Relaxed surfaces of As5Ni2Rh2 (P-6m2)

Miller indices refer to the conventional cell with roughly a = 3.7 Å, c = 12.4 Å. A slab's termination, or an adsorbate's site, needn't be the most stable one. Unless it was free, the lattice is the bulk crystal's, which may come from another functional.

A (0001) slab (5 As, 2 Ni and 2 Rh atoms), relaxed in RPBE:
9
Lattice="3.7326 0 0 -1.8663 3.2325 0 0 0 24.5864" pbc="T T F"
As 0 2.155 7.116
Rh 0 0 8.303
As 1.866 1.078 9.876
Ni 0 0 11.024
As 0 2.155 12.293
Ni 0 0 13.562
As 1.866 1.078 14.71
Rh 0 0 16.283
As 0 2.155 17.471

A (0001) slab with H added as an adsorbate (15 As, 1 H, 6 Ni and 6 Rh atoms), relaxed in RPBE with the first 18 atoms held:
28
Lattice="0 6.465 0 -5.5989 3.2325 0 0 0 24.5864" pbc="T T F"
As -3.733 2.155 5.866
As 0 2.155 5.866
As -1.866 5.388 5.866
Rh 0 0 7.053
Rh -1.866 3.233 7.053
Rh -3.733 6.465 7.053
As -1.866 1.078 8.626
As -3.733 4.31 8.626
As 0 4.31 8.626
Ni 0 0 9.774
Ni -1.866 3.233 9.774
Ni -3.733 6.465 9.774
As -3.733 2.155 11.043
As 0 2.155 11.043
As -1.866 5.388 11.043
Ni 0 0 12.312
Ni -1.866 3.233 12.312
Ni -3.733 6.465 12.312
As -3.728 4.313 13.456
As -0.004 4.313 13.454
As -1.867 7.537 13.456
Rh -1.87 3.064 15.02
Rh -5.455 3.32 15.02
Rh -3.871 6.545 15.02
As -1.861 5.384 16.025
As 0 2.158 16.339
As -3.735 8.619 16.339
H -1.866 5.388 17.568

A (0001) slab with H added as an adsorbate (15 As, 1 H, 6 Ni and 6 Rh atoms), relaxed in RPBE with the first 18 atoms held:
28
Lattice="0 6.465 0 -5.5989 3.2325 0 0 0 24.5864" pbc="T T F"
As -3.733 2.155 5.866
As 0 2.155 5.866
As -1.866 5.388 5.866
Rh 0 0 7.053
Rh -1.866 3.233 7.053
Rh -3.733 6.465 7.053
As -1.866 1.078 8.626
As -3.733 4.31 8.626
As 0 4.31 8.626
Ni 0 0 9.774
Ni -1.866 3.233 9.774
Ni -3.733 6.465 9.774
As -3.733 2.155 11.043
As 0 2.155 11.043
As -1.866 5.388 11.043
Ni 0 0 12.312
Ni -1.866 3.233 12.312
Ni -3.733 6.465 12.312
As 0 4.332 13.406
As -3.696 4.271 13.569
As -1.902 7.504 13.569
Rh -1.526 3.121 15.005
Rh -4.073 6.354 15.005
Rh 0 0.527 15.209
As -3.694 2.213 15.903
As -1.905 5.445 15.903
H 0 0.478 16.821
As 0 2.491 16.777

A (0001) slab (15 As, 6 Ni and 6 Rh atoms), relaxed in RPBE with the first 18 atoms held:
27
Lattice="0 6.465 0 -5.5989 3.2325 0 0 0 24.5864" pbc="T T F"
As -3.733 2.155 5.866
As 0 2.155 5.866
As -1.866 5.388 5.866
Rh 0 0 7.053
Rh -1.866 3.233 7.053
Rh -3.733 6.465 7.053
As -1.866 1.078 8.626
As -3.733 4.31 8.626
As 0 4.31 8.626
Ni 0 0 9.774
Ni -1.866 3.233 9.774
Ni -3.733 6.465 9.774
As -3.733 2.155 11.043
As 0 2.155 11.043
As -1.866 5.388 11.043
Ni 0 0 12.312
Ni -1.866 3.233 12.312
Ni -3.733 6.465 12.312
As -3.72 4.317 13.469
As -0.012 4.317 13.469
As -1.866 7.528 13.469
Rh -1.866 3.087 15.038
Rh -5.473 3.305 15.038
Rh -3.857 6.537 15.038
As -1.865 5.387 15.961
As -3.733 2.155 16.354
As 0 2.155 16.354
